Relaxed crystal structures

K2AgIn3Se6 (C2/c), relaxed in r2SCAN+rVV10:
{"group": "C2/c", "cell": {"a": 11.672, "b": 11.665, "c": 21.291, "beta": 98.13}, "sites": [["K", "8f", 0.0692, 0.1768, 0.0833], ["K", "8f", 0.1544, 0.4507, 0.4166], ["Ag", "4e", 0, 0.063, 0.25], ["Ag", "4e", 0, 0.5661, 0.25], ["In", "8f", 0.0356, 0.1848, 0.8898], ["In", "8f", 0.2131, 0.4366, 0.6107], ["In", "8f", 0.2471, 0.1862, 0.75], ["Se", "8f", 0.0459, 0.3346, 0.5376], ["Se", "8f", 0.0993, 0.4255, 0.1742], ["Se", "8f", 0.1179, 0.0533, 0.6738], ["Se", "8f", 0.1396, 0.2017, 0.3263], ["Se", "8f", 0.1566, 0.0366, 0.9626], ["Se", "8f", 0.1564, 0.3174, 0.8266]]}

AgCd2InSe4 (Pmn21), relaxed in r2SCAN+rVV10:
{"group": "Pmn2_1", "cell": {"a": 8.62, "b": 7.401, "c": 7.03}, "sites": [["Cd", "4b", 0.2518, 0.3319, 0], ["Ag", "2a", 0, 0.8401, 0.001], ["In", "2a", 0, 0.1728, 0.4982], ["Se", "4b", 0.2494, 0.3303, 0.3769], ["Se", "2a", 0, 0.8421, 0.376], ["Se", "2a", 0, 0.1733, 0.8674]]}

AgIn3Se5 (C222), relaxed in r2SCAN+rVV10:
{"group": "C222", "cell": {"a": 5.952, "b": 28.899, "c": 5.881}, "sites": [["In", "2a", 0, 0, 0], ["In", "2c", 0.5, 0, 0.5], ["In", "4g", 0, 0.6049, 0], ["In", "4h", 0, 0.699, 0.5], ["Ag", "4g", 0, 0.1921, 0], ["Se", "8l", 0.2301, 0.054, 0.2683], ["Se", "8l", 0.2343, 0.1422, 0.716], ["Se", "4k", 0.25, 0.25, 0.2397]]}

BaAg2Se2 (P-3m1), relaxed in r2SCAN+rVV10:
{"group": "P-3m1", "cell": {"a": 4.512, "c": 7.426}, "sites": [["Ba", "1a", 0, 0, 0], ["Ag", "2d", "1/3", "2/3", 0.6256], ["Se", "2d", "1/3", "2/3", 0.2565]]}

Ag2Cd5In4Se12 (P21), relaxed in r2SCAN+rVV10:
{"group": "P2_1", "cell": {"a": 16.998, "b": 6.953, "c": 11.214, "beta": 100.71}, "sites": [["In", "2a", 0.3839, -0.0007, 0.1171], ["Cd", "2a", 0.6404, -0.002, 0.1045], ["In", "2a", 0.8923, 0.0002, 0.1058], ["In", "2a", 0.9785, 0, 0.7879], ["Cd", "2a", 0.2164, -0.0019, 0.7823], ["Ag", "2a", 0.4713, 0.0048, 0.7839], ["Cd", "2a", 0.7309, 0.0055, 0.7784], ["Ag", "2a", 0.8105, 0.0023, 0.4473], ["Cd", "2a", 0.0537, -0.0045, 0.4356], ["In", "2a", 0.3045, 0.0005, 0.4388], ["Cd", "2a", 0.5538, -0.0003, 0.446], ["Se", "2a", 0.1328, 0.346, 0.1106], ["Se", "2a", 0.3866, 0.3723, 0.1198], ["Se", "2a", 0.6414, 0.3783, 0.1049], ["Se", "2a", 0.8874, 0.3752, 0.0858], ["Se", "2a", 0.9666, 0.3746, 0.7917], ["Se", "2a", 0.2172, 0.38, 0.7793], ["Se", "2a", 0.4745, 0.3815, 0.7818], ["Se", "2a", 0.7366, 0.3881, 0.7855], ["Se", "2a", 0.8049, 0.38, 0.4459], ["Se", "2a", 0.0511, 0.3767, 0.4339], ["Se", "2a", 0.3049, 0.3732, 0.4464], ["Se", "2a", 0.56, 0.3793, 0.4426]]}

Ag2Hg5Al4Se12 (P21), relaxed in r2SCAN+rVV10:
{"group": "P2_1", "cell": {"a": 16.669, "b": 6.812, "c": 10.848, "beta": 99.99}, "sites": [["Al", "2a", 0.3831, 0, 0.1242], ["Hg", "2a", 0.6314, -0.0012, 0.0912], ["Al", "2a", 0.8941, -0.0096, 0.1032], ["Al", "2a", 0.9819, -0.0121, 0.7939], ["Hg", "2a", 0.2107, 0.0074, 0.7829], ["Ag", "2a", 0.47, 0.0061, 0.8], ["Hg", "2a", 0.7375, 0.0128, 0.7706], ["Ag", "2a", 0.8169, -0.0021, 0.4428], ["Hg", "2a", 0.0577, 0.0002, 0.4271], ["Al", "2a", 0.3055, 0.0043, 0.441], ["Hg", "2a", 0.5499, 0.001, 0.4572], ["Se", "2a", 0.1254, 0.3561, 0.1066], ["Se", "2a", 0.3861, 0.3493, 0.1347], ["Se", "2a", 0.645, 0.3871, 0.0864], ["Se", "2a", 0.896, 0.347, 0.0909], ["Se", "2a", 0.9788, 0.3444, 0.8002], ["Se", "2a", 0.2147, 0.3954, 0.7932], ["Se", "2a", 0.4842, 0.3852, 0.7848], ["Se", "2a", 0.7289, 0.4022, 0.7738], ["Se", "2a", 0.7987, 0.3809, 0.4524], ["Se", "2a", 0.0467, 0.3876, 0.42], ["Se", "2a", 0.3044, 0.3536, 0.4572], ["Se", "2a", 0.5713, 0.3862, 0.4373]]}

Ag2Cd5In4Se12 (P21), relaxed in r2SCAN+rVV10:
{"group": "P2_1", "cell": {"a": 17.009, "b": 6.991, "c": 11.344, "beta": 101.26}, "sites": [["In", "2a", 0.3873, 0.0001, 0.1182], ["Cd", "2a", 0.6418, 0.0011, 0.1027], ["In", "2a", 0.898, 0.8131, 0.1067], ["In", "2a", 0.9849, 0.8098, 0.7977], ["Cd", "2a", 0.2298, 0.0055, 0.7718], ["Ag", "2a", 0.4749, 0.0118, 0.7814], ["Cd", "2a", 0.7329, -0.0002, 0.7816], ["Ag", "2a", 0.8077, -0.0047, 0.4491], ["Cd", "2a", 0.0582, 0.0004, 0.4551], ["In", "2a", 0.3079, 0, 0.4351], ["Cd", "2a", 0.5554, 0.003, 0.447], ["Se", "2a", 0.1171, 0.4898, 0.0979], ["Se", "2a", 0.3843, 0.3722, 0.1184], ["Se", "2a", 0.6334, 0.3789, 0.1016], ["Se", "2a", 0.8792, 0.4414, 0.0892], ["Se", "2a", 0.9631, 0.4393, 0.7842], ["Se", "2a", 0.217, 0.3876, 0.777], ["Se", "2a", 0.4706, 0.3861, 0.779], ["Se", "2a", 0.732, 0.3889, 0.7862], ["Se", "2a", 0.7984, 0.3718, 0.4482], ["Se", "2a", 0.0523, 0.3818, 0.4323], ["Se", "2a", 0.3044, 0.3713, 0.441], ["Se", "2a", 0.5571, 0.3812, 0.442]]}

AgCd2GaSe4 (Pmn21), relaxed in r2SCAN+rVV10:
{"group": "Pmn2_1", "cell": {"a": 8.485, "b": 7.215, "c": 6.912}, "sites": [["Cd", "4b", 0.2533, 0.3257, 0], ["Ag", "2a", 0, 0.8432, -0.0046], ["Ga", "2a", 0, 0.1769, 0.4951], ["Se", "4b", 0.237, 0.3249, 0.3823], ["Se", "2a", 0, 0.8626, 0.377], ["Se", "2a", 0, 0.1787, 0.8435]]}

Ag2Cd5In4Se12 (I-4), relaxed in r2SCAN+rVV10:
{"group": "I-4", "cell": {"a": 6.012, "c": 35.955}, "sites": [["In", "2b", 0, 0, 0.5], ["In", "4f", 0, 0.5, 0.0789], ["Cd", "4f", 0, 0.5, 0.9225], ["Cd", "4e", 0, 0, 0.1639], ["Ag", "4e", 0, 0, 0.3355], ["Cd", "2c", 0, 0.5, 0.25], ["In", "2d", 0, 0.5, 0.75], ["Se", "8g", 0.2268, 0.2386, 0.0353], ["Se", "8g", 0.2495, 0.746, 0.121], ["Se", "8g", 0.2539, 0.2466, 0.2073]]}

Ag2Cd5In4Se12 (I222), relaxed in r2SCAN+rVV10:
{"group": "I222", "cell": {"a": 11.953, "b": 17.987, "c": 6.049}, "sites": [["In", "4f", 0.2405, 0, 0.5], ["In", "4h", 0.5, 0.6635, 0], ["Cd", "2b", 0.5, 0, 0], ["Cd", "8k", 0.2431, 0.1646, 0.0056], ["Ag", "4g", 0, 0.3348, 0], ["Se", "8k", 0.1104, 0.0758, 0.2354], ["Se", "8k", 0.3696, 0.0818, 0.7445], ["Se", "8k", 0.1225, 0.2501, 0.742]]}
